Relaxed point defects in Os4B5 (P63/mmc)

Each is one defect in a periodic cell, named by the atoms that it adds and removes. Nearby atoms may have rearranged, and its site needn't be the most stable one. Unless it was free, the lattice is the bulk crystal's, which may come from another functional.

One interstitial H atom (B60HOs48), relaxed in r2SCAN with the lattice free:
109
Lattice="-4.3637 -2.5194 0 4.3637 -2.5194 0 0 0 48.7073" pbc="T T T"
Os -1.453 -2.522 -0.005
Os 1.456 -2.522 -0.005
Os 0.001 -0.003 -0.005
B 0.001 -3.362 1.445
B -1.453 -0.843 1.445
B 1.456 -0.843 1.445
Os -1.453 -2.522 2.854
Os 1.456 -2.522 2.854
Os 0.001 -0.003 2.854
B 0.001 -3.362 4.265
B -1.453 -0.843 4.265
B 1.456 -0.843 4.265
Os -1.453 -2.522 5.702
Os 1.456 -2.522 5.702
Os 0.001 -0.003 5.702
B 0.001 -3.362 7.121
B -1.453 -0.843 7.121
B 1.456 -0.843 7.121
B -1.453 -2.522 7.898
B 1.456 -2.522 7.898
B 0.001 -0.003 7.898
Os 0.001 -3.362 9.323
Os -1.453 -0.843 9.322
Os 1.456 -0.843 9.322
B -1.453 -2.522 10.766
B 1.456 -2.522 10.766
B 0.001 -0.003 10.766
Os 0.001 -3.362 12.168
Os -1.453 -0.843 12.168
Os 1.456 -0.843 12.168
B -1.453 -2.522 13.569
B 1.456 -2.522 13.569
B 0.001 -0.003 13.569
Os 0.001 -3.362 15.014
Os -1.453 -0.843 15.014
Os 1.456 -0.843 15.014
B -1.453 -2.522 16.439
B 1.456 -2.522 16.439
B 0.001 -0.003 16.439
B 0.001 -3.362 17.216
B -1.453 -0.843 17.216
B 1.456 -0.843 17.216
Os -1.454 -2.522 18.634
Os 1.456 -2.522 18.634
Os 0.001 -0.003 18.634
B 0.001 -3.362 20.064
B -1.453 -0.843 20.064
B 1.456 -0.843 20.064
Os -1.453 -2.522 21.481
Os 1.455 -2.522 21.481
Os 0.001 -0.003 21.481
B 0.001 -3.362 22.874
B -1.453 -0.843 22.876
B 1.456 -0.843 22.876
Os -1.454 -2.522 24.338
Os 1.456 -2.522 24.338
Os 0.001 -0.003 24.338
B -2.885 -1.696 25.766
B 0.001 -1.656 25.766
B 2.888 -1.696 25.766
H 0.001 -3.362 26.813
Os -1.482 -2.506 27.21
Os 1.484 -2.506 27.21
Os 0.001 -0.036 27.21
B -2.905 -1.684 28.655
B 0.001 -1.679 28.655
B 2.907 -1.684 28.655
Os -1.453 -2.523 30.064
Os 1.455 -2.523 30.064
Os 0.001 -0.002 30.064
B -2.909 -1.682 31.487
B 0.001 -1.683 31.487
B 2.911 -1.682 31.487
B -1.453 -2.522 32.264
B 1.456 -2.522 32.264
B 0.001 -0.003 32.264
Os -2.908 -1.683 33.685
Os 0.001 -1.682 33.685
Os 2.91 -1.683 33.685
B -1.454 -2.522 35.131
B 1.456 -2.522 35.131
B 0.001 -0.003 35.131
Os -2.908 -1.683 36.53
Os 0.001 -1.682 36.53
Os 2.91 -1.683 36.53
B -1.454 -2.522 37.933
B 1.456 -2.522 37.933
B 0.001 -0.003 37.933
Os -2.908 -1.682 39.376
Os 0.001 -1.683 39.376
Os 2.91 -1.682 39.376
B -1.453 -2.522 40.801
B 1.456 -2.522 40.801
B 0.001 -0.003 40.801
B -2.908 -1.682 41.577
B 0.001 -1.683 41.577
B 2.91 -1.682 41.577
Os -1.453 -2.522 42.996
Os 1.456 -2.522 42.996
Os 0.001 -0.003 42.996
B -2.908 -1.682 44.433
B 0.001 -1.683 44.433
B 2.91 -1.682 44.433
Os -1.454 -2.522 45.844
Os 1.456 -2.522 45.844
Os 0.001 -0.003 45.844
B -2.908 -1.682 47.252
B 0.001 -1.683 47.252
B 2.91 -1.682 47.252
